Relaxed structures: Pnma Pd3B(001) on Cmcm Sr2Ta2O7(010)

1 cell of Pd3B(001) on 2 of Sr2Ta2O7(010), with [100] along [001]; the film is strained by +4.0% and +3.9% in the plane and −4.1% along its normal. The learned potential PET-MAD placed the film on the substrate, for up to three pairs of terminations. DFT then relaxed up to 6 Å on each side of the interface, with the rest of the substrate held and the rest of the film rigid, and the same atoms of each slab alone.

The interface (10 B, 56 O, 30 Pd, 16 Sr and 16 Ta atoms), relaxed in r2SCAN+rVV10:
128
Lattice="0 5.6893 0 -7.9098 0 0 0 0 50.4" pbc="T T F"
O -5.931 2.858 6.784
O -1.976 2.858 6.784
O -5.932 5.657 6.796
O -1.977 5.657 6.796
Sr -3.955 4.257 7.289
Sr 0 4.257 7.289
Ta -5.931 1.418 7.903
Ta -1.976 1.418 7.903
O -3.955 1.422 8.266
O 0 1.422 8.266
O -5.933 0.03 9.633
O -1.978 0.03 9.633
O -5.935 2.824 9.624
O -1.98 2.824 9.624
Sr -7.904 1.424 10.869
Sr -3.95 1.424 10.869
Ta -5.928 4.268 10.857
Ta -1.973 4.268 10.857
O -3.955 4.267 11.065
O 0 4.267 11.065
O -5.932 0 12.347
O -1.977 0 12.347
O -5.932 2.845 12.347
O -1.977 2.845 12.347
O -3.955 1.422 13.628
O 0 1.422 13.628
Ta -5.932 1.422 13.844
Ta -1.977 1.422 13.844
Sr -3.955 4.267 13.802
Sr 0 4.267 13.802
O -5.932 2.893 15.052
O -1.977 2.893 15.052
O -5.932 5.641 15.052
O -1.977 5.641 15.052
O -3.955 4.267 16.411
O 0 4.267 16.411
Ta -5.932 4.267 16.697
Ta -1.977 4.267 16.697
O -5.932 2.907 17.969
O -1.977 2.907 17.969
O -5.932 5.627 17.969
O -1.977 5.627 17.969
Sr -3.955 1.422 18.135
Sr 0 1.422 18.135
Sr -5.932 4.267 20.151
Sr -1.977 4.267 20.151
O -3.955 0.062 20.317
O 0 0.062 20.317
O -3.955 2.783 20.317
O 0 2.783 20.317
Ta -3.955 1.422 21.589
Ta 0 1.422 21.589
O -5.932 1.422 21.875
O -1.977 1.422 21.875
O -3.955 0.048 23.234
O 0 0.048 23.234
O -3.955 2.796 23.234
O 0 2.796 23.234
Ta -3.955 4.267 24.442
Ta 0 4.267 24.442
Sr -5.932 1.422 24.484
Sr -1.977 1.422 24.484
O -5.932 4.267 24.658
O -1.977 4.267 24.658
O -3.955 0 25.939
O 0 0 25.939
O -3.955 2.845 25.939
O 0 2.845 25.939
O -1.978 1.327 27.237
O -5.926 1.5 27.223
Ta -7.898 1.397 27.448
Ta -3.947 1.409 27.429
Sr -5.935 4.234 27.392
Sr -1.923 4.277 27.376
O -3.841 3.005 28.524
O -0.104 2.877 28.629
O -7.791 5.609 28.617
O -4.083 0.059 28.749
O -5.902 3.967 30.021
O -1.98 4.516 30.033
Ta -3.921 4.114 30.234
Ta -7.891 4.197 30.322
O -3.743 2.62 31.211
O -7.698 5.618 31.43
Sr -5.931 1.549 31.534
O -0.151 2.805 31.518
Sr -1.901 1.086 31.577
O -4.108 5.386 31.774
B -4.116 5.281 33.189
Pd -0.141 2.386 33.855
Pd -2.714 3.799 33.925
Pd -5.527 3.835 33.952
Pd -5.476 0.916 34.426
Pd -2.754 0.886 34.432
Pd -0.168 5.188 34.412
B -4.12 2.538 34.876
B -0.14 1.276 35.58
Pd -6.659 2.889 36.203
Pd -1.529 2.901 36.184
Pd -4.092 4.637 36.165
Pd -6.672 0.049 36.747
Pd -1.52 0.06 36.752
Pd -4.088 1.793 36.824
B -0.145 4.12 37.237
B -4.089 5.38 38.066
Pd -0.143 2.067 38.415
Pd -5.497 3.769 38.488
Pd -2.689 3.757 38.482
Pd -5.481 0.916 39.078
Pd -2.702 0.902 39.092
Pd -0.141 4.923 39.147
B -4.093 2.531 39.482
B -0.134 1.278 40.322
Pd -4.087 4.579 40.742
Pd -6.651 2.885 40.767
Pd -1.53 2.892 40.765
Pd -6.67 0.025 41.383
Pd -1.506 0.031 41.393
Pd -4.091 1.706 41.426
B -0.133 4.031 41.956
B -4.094 5.297 42.693
Pd -0.137 2.148 43.03
Pd -5.513 3.76 43.176
Pd -2.667 3.758 43.175
B -4.088 2.348 43.533
Pd -5.513 0.881 43.677
Pd -2.673 0.875 43.681
Pd -0.137 4.988 43.724

The strained slab of Pnma Pd3B(001) alone (10 B and 30 Pd atoms), relaxed in r2SCAN+rVV10:
40
Lattice="0 5.6893 0 -7.9098 0 0 0 0 23.04" pbc="T T F"
Pd -0.12 2.134 6.609
Pd -5.506 3.692 6.627
Pd -2.648 3.692 6.625
B -4.076 5.162 6.748
Pd -5.502 0.882 7.142
Pd -2.65 0.882 7.141
Pd -0.123 4.932 7.293
B -4.076 2.44 7.584
B -0.123 1.152 8.356
Pd -6.648 2.848 8.926
Pd -1.502 2.85 8.923
Pd -4.076 4.521 8.862
Pd -6.635 0.021 9.521
Pd -1.52 0.022 9.524
Pd -4.073 1.7 9.544
B -0.12 4.089 9.971
B -4.075 5.356 10.788
Pd -0.124 2.037 11.161
Pd -5.473 3.728 11.22
Pd -2.684 3.718 11.217
Pd -5.467 0.883 11.83
Pd -2.687 0.868 11.844
Pd -0.127 4.889 11.899
B -4.079 2.498 12.235
B -0.12 1.244 13.074
Pd -6.636 2.852 13.519
Pd -1.516 2.858 13.517
Pd -4.072 4.546 13.494
Pd -6.656 5.681 14.136
Pd -1.491 5.687 14.145
Pd -4.077 1.672 14.178
B -0.118 3.998 14.708
B -4.079 5.264 15.445
Pd -0.123 2.115 15.782
Pd -5.498 3.726 15.928
Pd -2.653 3.725 15.928
B -4.074 2.314 16.285
Pd -5.499 0.848 16.43
Pd -2.659 0.842 16.433
Pd -0.122 4.955 16.476
